Relaxed structures from a DFT study of the etch step (*Si)SiCl3 → *SiCl + SiCl2(g) (SiCl2 leaving; once the site has reacted with 2 Cl2) on Si0.5Ge0.5(100)-(2×1), with one Cl on each dimer atom

They can include metastable forms and reference structures, such as a clean host or a free molecule. Learned potentials proposed many of the starting structures, and made any amorphous part.

A slab (Cl10Ge28H16Si27), relaxed in r2SCAN+rVV10 with the first 32 atoms held:
81
Lattice="11.0667 0 0 0 11.0667 0 0 0 27.5" pbc="T T F"
H 3.6 0.84 6.01
H 9.13 0.84 6.01
H 4.7 1.92 6.01
H 10.25 1.96 6.03
H 0.81 3.58 6.04
H 6.37 3.6 6.01
H 1.93 4.69 6.02
H 7.49 4.72 6.04
H 9.12 6.34 6.04
H 3.59 6.37 6
H 4.72 7.49 6.03
H 10.25 7.49 6.04
H 0.82 9.11 6.04
H 6.35 9.12 6.04
H 1.93 10.23 6.01
H 7.46 10.23 6.01
Ge 2.77 0 6.95
Ge 8.3 0 6.95
Si 0 2.77 6.95
Ge 5.53 2.77 6.95
Ge 2.77 5.53 6.95
Si 8.3 5.53 6.95
Si 0 8.3 6.95
Si 5.53 8.3 6.95
Si 1.38 1.38 8.34
Ge 6.92 1.38 8.34
Si 4.15 4.15 8.34
Ge 9.68 4.15 8.34
Si 1.38 6.92 8.34
Si 6.92 6.92 8.34
Ge 4.15 9.68 8.34
Ge 9.68 9.68 8.34
Si 5.53 0.026 9.737
Si 2.736 2.789 9.676
Si 0.044 5.506 9.672
Ge 5.542 5.523 9.711
Ge 2.758 8.267 9.739
Si 8.27 8.297 9.668
Ge 0.002 0.041 9.763
Ge 8.32 2.741 9.797
Ge 9.706 6.919 10.96
Ge 4.144 1.468 11.099
Si 1.309 4.071 11.075
Si 6.93 4.176 11.087
Si 1.422 9.705 11.056
Ge 6.921 9.676 11.107
Si 9.71 1.398 11.228
Ge 4.155 6.873 11.204
Si 8.33 5.551 12.312
Ge 0.008 8.334 12.371
Si 2.778 11.054 12.389
Ge 2.632 5.434 12.509
Si 5.558 8.312 12.541
Si 0.021 2.735 12.615
Ge 5.544 2.937 12.573
Ge 8.34 11.045 12.603
Si 7.138 7.001 13.684
Si 4.15 9.725 13.786
Si 1.372 1.167 13.879
Ge 6.824 1.374 13.932
Ge 9.636 4.276 13.867
Ge 1.293 6.911 13.886
Si 9.826 9.665 13.907
Ge 3.791 3.988 14.086
Ge 2.365 8.757 15.021
Si 5.048 0.341 15.14
Cl 6.277 5.744 15.06
Ge 8.882 7.848 15.056
Si 0.578 10.42 15.141
Ge 3.186 1.915 15.201
Si 10.548 6.061 15.167
Ge 8.215 2.838 15.275
Cl 3.439 5.255 15.877
Cl 9.8 1.717 16.235
Cl 7.112 3.459 17.026
Cl 3.013 8.327 17.036
Cl 8.118 8.265 17.029
Cl 5.599 10.899 17.035
Cl 10.946 5.54 17.098
Cl 0.326 10.408 17.18
Cl 2.628 2.234 17.253

A slab (Cl10Ge28H16Si27), relaxed in r2SCAN+rVV10 with the first 32 atoms held:
81
Lattice="11.0667 0 0 0 11.0667 0 0 0 27.5" pbc="T T F"
H 3.6 0.84 6.01
H 9.13 0.84 6.01
H 4.7 1.92 6.01
H 10.25 1.96 6.03
H 0.81 3.58 6.04
H 6.37 3.6 6.01
H 1.93 4.69 6.02
H 7.49 4.72 6.04
H 9.12 6.34 6.04
H 3.59 6.37 6
H 4.72 7.49 6.03
H 10.25 7.49 6.04
H 0.82 9.11 6.04
H 6.35 9.12 6.04
H 1.93 10.23 6.01
H 7.46 10.23 6.01
Ge 2.77 0 6.95
Ge 8.3 0 6.95
Si 0 2.77 6.95
Ge 5.53 2.77 6.95
Ge 2.77 5.53 6.95
Si 8.3 5.53 6.95
Si 0 8.3 6.95
Si 5.53 8.3 6.95
Si 1.38 1.38 8.34
Ge 6.92 1.38 8.34
Si 4.15 4.15 8.34
Ge 9.68 4.15 8.34
Si 1.38 6.92 8.34
Si 6.92 6.92 8.34
Ge 4.15 9.68 8.34
Ge 9.68 9.68 8.34
Si 2.729 2.798 9.658
Si 0.008 5.523 9.736
Ge 5.547 5.528 9.712
Ge 2.76 8.272 9.734
Si 8.274 8.29 9.687
Si 5.549 11.056 9.679
Ge 11.06 0.043 9.762
Ge 8.328 2.753 9.797
Ge 4.099 1.344 10.963
Si 1.391 9.681 11.045
Si 1.378 4.116 11.105
Si 6.921 4.168 11.093
Ge 9.572 6.868 11.094
Ge 6.974 9.745 11.088
Si 9.713 1.411 11.231
Ge 4.216 6.942 11.196
Ge 5.547 2.711 12.328
Ge 11.046 8.318 12.368
Si 2.747 11.038 12.367
Ge 2.753 5.501 12.541
Si 5.616 8.42 12.505
Si 0.044 2.764 12.567
Si 8.127 5.525 12.562
Ge 8.367 0.012 12.674
Si 1.345 1.188 13.829
Ge 4.013 3.836 13.787
Si 4.155 9.766 13.773
Ge 9.686 4.243 13.876
Ge 1.319 6.927 13.853
Si 6.997 7.184 13.948
Si 9.865 9.656 13.95
Ge 6.793 1.425 13.972
Ge 2.38 8.758 14.999
Si 4.975 0.413 15.146
Ge 3.132 2.021 15.1
Ge 8.973 7.83 15.135
Si 0.633 10.453 15.14
Si 10.628 6.029 15.163
Ge 8.27 2.875 15.305
Cl 5.407 4.343 15.383
Cl 5.676 7.281 15.556
Cl 9.495 1.329 16.204
Cl 2.893 8.144 17.01
Cl 2.625 2.737 17.066
Cl 7.876 4.024 17.101
Cl 0.109 5.53 17.061
Cl 5.471 10.957 17.056
Cl 8.514 8.37 17.173
Cl 0.634 10.651 17.187

A slab (Cl10Ge28H16Si27), relaxed in r2SCAN+rVV10 with the first 32 atoms held:
81
Lattice="11.0667 0 0 0 11.0667 0 0 0 27.5" pbc="T T F"
H 3.6 0.84 6.01
H 9.13 0.84 6.01
H 4.7 1.92 6.01
H 10.25 1.96 6.03
H 0.81 3.58 6.04
H 6.37 3.6 6.01
H 1.93 4.69 6.02
H 7.49 4.72 6.04
H 9.12 6.34 6.04
H 3.59 6.37 6
H 4.72 7.49 6.03
H 10.25 7.49 6.04
H 0.82 9.11 6.04
H 6.35 9.12 6.04
H 1.93 10.23 6.01
H 7.46 10.23 6.01
Ge 2.77 0 6.95
Ge 8.3 0 6.95
Si 0 2.77 6.95
Ge 5.53 2.77 6.95
Ge 2.77 5.53 6.95
Si 8.3 5.53 6.95
Si 0 8.3 6.95
Si 5.53 8.3 6.95
Si 1.38 1.38 8.34
Ge 6.92 1.38 8.34
Si 4.15 4.15 8.34
Ge 9.68 4.15 8.34
Si 1.38 6.92 8.34
Si 6.92 6.92 8.34
Ge 4.15 9.68 8.34
Ge 9.68 9.68 8.34
Si 5.53 0.026 9.737
Si 2.736 2.789 9.676
Si 0.044 5.506 9.672
Ge 5.542 5.523 9.711
Ge 2.758 8.267 9.739
Si 8.27 8.297 9.669
Ge 0.002 0.041 9.763
Ge 8.32 2.741 9.796
Ge 9.706 6.918 10.96
Ge 4.144 1.468 11.099
Si 1.308 4.071 11.074
Si 6.93 4.176 11.087
Si 1.422 9.705 11.055
Ge 6.921 9.675 11.108
Si 9.71 1.398 11.227
Ge 4.155 6.873 11.204
Si 8.33 5.551 12.313
Ge 0.008 8.334 12.371
Si 2.778 11.054 12.388
Ge 2.632 5.434 12.508
Si 5.558 8.311 12.542
Si 0.02 2.735 12.615
Ge 5.544 2.937 12.573
Ge 8.34 11.045 12.602
Si 7.138 7.001 13.685
Si 4.15 9.726 13.786
Si 1.372 1.167 13.878
Ge 6.824 1.374 13.932
Ge 9.636 4.275 13.868
Ge 1.293 6.911 13.886
Si 9.827 9.666 13.907
Ge 3.792 3.988 14.085
Ge 2.365 8.757 15.021
Si 5.047 0.342 15.139
Cl 6.282 5.742 15.064
Ge 8.882 7.849 15.056
Si 0.579 10.42 15.141
Ge 3.186 1.916 15.2
Si 10.548 6.061 15.166
Ge 8.215 2.837 15.275
Cl 3.441 5.256 15.874
Cl 9.798 1.715 16.235
Cl 7.11 3.457 17.026
Cl 3.014 8.327 17.035
Cl 8.12 8.268 17.029
Cl 5.599 10.899 17.034
Cl 10.947 5.54 17.098
Cl 0.328 10.41 17.181
Cl 2.629 2.236 17.252

A slab (Cl10Ge28H16Si27), relaxed in r2SCAN+rVV10 with the first 32 atoms held:
81
Lattice="11.0667 0 0 0 11.0667 0 0 0 27.5" pbc="T T F"
H 3.6 0.84 6.01
H 9.13 0.84 6.01
H 4.7 1.92 6.01
H 10.25 1.96 6.03
H 0.81 3.58 6.04
H 6.37 3.6 6.01
H 1.93 4.69 6.02
H 7.49 4.72 6.04
H 9.12 6.34 6.04
H 3.59 6.37 6
H 4.72 7.49 6.03
H 10.25 7.49 6.04
H 0.82 9.11 6.04
H 6.35 9.12 6.04
H 1.93 10.23 6.01
H 7.46 10.23 6.01
Ge 2.77 0 6.95
Ge 8.3 0 6.95
Si 0 2.77 6.95
Ge 5.53 2.77 6.95
Ge 2.77 5.53 6.95
Si 8.3 5.53 6.95
Si 0 8.3 6.95
Si 5.53 8.3 6.95
Si 1.38 1.38 8.34
Ge 6.92 1.38 8.34
Si 4.15 4.15 8.34
Ge 9.68 4.15 8.34
Si 1.38 6.92 8.34
Si 6.92 6.92 8.34
Ge 4.15 9.68 8.34
Ge 9.68 9.68 8.34
Si 5.53 0.026 9.737
Si 2.736 2.789 9.676
Si 0.044 5.507 9.672
Ge 5.542 5.523 9.71
Ge 2.757 8.267 9.739
Si 8.269 8.297 9.669
Ge 0.002 0.041 9.763
Ge 8.32 2.741 9.797
Ge 9.706 6.919 10.96
Ge 4.145 1.469 11.099
Si 1.308 4.07 11.073
Si 6.93 4.177 11.087
Si 1.422 9.706 11.056
Ge 6.92 9.675 11.109
Si 9.71 1.399 11.227
Ge 4.154 6.874 11.204
Si 8.33 5.552 12.313
Ge 0.008 8.334 12.372
Si 2.778 11.055 12.388
Ge 2.631 5.433 12.506
Si 5.556 8.311 12.542
Si 0.021 2.736 12.615
Ge 5.546 2.937 12.573
Ge 8.341 11.046 12.602
Si 7.138 7.001 13.686
Si 4.15 9.727 13.785
Si 1.372 1.168 13.878
Ge 6.827 1.376 13.934
Ge 9.637 4.277 13.868
Ge 1.294 6.911 13.886
Si 9.826 9.666 13.909
Ge 3.793 3.987 14.079
Ge 2.366 8.758 15.02
Si 5.049 0.343 15.14
Cl 6.285 5.739 15.064
Ge 8.882 7.85 15.058
Si 0.579 10.421 15.142
Ge 3.187 1.917 15.199
Si 10.548 6.062 15.167
Ge 8.218 2.839 15.277
Cl 3.439 5.257 15.868
Cl 9.804 1.715 16.233
Cl 7.119 3.458 17.031
Cl 3.016 8.329 17.035
Cl 8.12 8.266 17.032
Cl 5.602 10.899 17.034
Cl 10.949 5.542 17.099
Cl 0.33 10.409 17.181
Cl 2.633 2.236 17.252

A slab (Cl10Ge28H16Si27), relaxed in r2SCAN+rVV10 with the first 32 atoms held:
81
Lattice="11.0667 0 0 0 11.0667 0 0 0 27.5" pbc="T T F"
H 3.6 0.84 6.01
H 9.13 0.84 6.01
H 4.7 1.92 6.01
H 10.25 1.96 6.03
H 0.81 3.58 6.04
H 6.37 3.6 6.01
H 1.93 4.69 6.02
H 7.49 4.72 6.04
H 9.12 6.34 6.04
H 3.59 6.37 6
H 4.72 7.49 6.03
H 10.25 7.49 6.04
H 0.82 9.11 6.04
H 6.35 9.12 6.04
H 1.93 10.23 6.01
H 7.46 10.23 6.01
Ge 2.77 0 6.95
Ge 8.3 0 6.95
Si 0 2.77 6.95
Ge 5.53 2.77 6.95
Ge 2.77 5.53 6.95
Si 8.3 5.53 6.95
Si 0 8.3 6.95
Si 5.53 8.3 6.95
Si 1.38 1.38 8.34
Ge 6.92 1.38 8.34
Si 4.15 4.15 8.34
Ge 9.68 4.15 8.34
Si 1.38 6.92 8.34
Si 6.92 6.92 8.34
Ge 4.15 9.68 8.34
Ge 9.68 9.68 8.34
Si 2.728 2.798 9.657
Si 0.006 5.524 9.735
Ge 5.547 5.527 9.712
Ge 2.76 8.273 9.734
Si 8.273 8.29 9.687
Si 5.549 11.054 9.678
Ge 11.06 0.044 9.763
Ge 8.328 2.753 9.798
Ge 4.098 1.343 10.96
Si 1.391 9.682 11.046
Si 1.376 4.116 11.102
Si 6.921 4.168 11.094
Ge 9.57 6.868 11.095
Ge 6.973 9.743 11.09
Si 9.713 1.41 11.233
Ge 4.216 6.941 11.196
Ge 5.546 2.709 12.325
Ge 11.047 8.318 12.366
Si 2.747 11.04 12.368
Ge 2.751 5.501 12.537
Si 5.614 8.419 12.508
Si 0.044 2.766 12.566
Si 8.124 5.528 12.564
Ge 8.366 0.01 12.674
Si 1.35 1.195 13.831
Ge 4.016 3.841 13.781
Si 4.154 9.767 13.774
Ge 9.684 4.243 13.875
Ge 1.319 6.926 13.851
Si 9.868 9.657 13.949
Ge 6.792 1.424 13.97
Si 6.997 7.189 13.958
Ge 2.377 8.757 14.998
Si 4.975 0.415 15.147
Ge 3.138 2.03 15.102
Ge 8.98 7.831 15.137
Si 0.636 10.458 15.138
Si 10.63 6.027 15.161
Ge 8.268 2.875 15.302
Cl 5.427 4.372 15.354
Cl 5.685 7.309 15.573
Cl 9.492 1.327 16.199
Cl 2.885 8.139 17.01
Cl 2.643 2.754 17.068
Cl 7.87 4.019 17.1
Cl 0.11 5.521 17.057
Cl 5.469 10.962 17.059
Cl 8.538 8.374 17.178
Cl 0.642 10.665 17.184
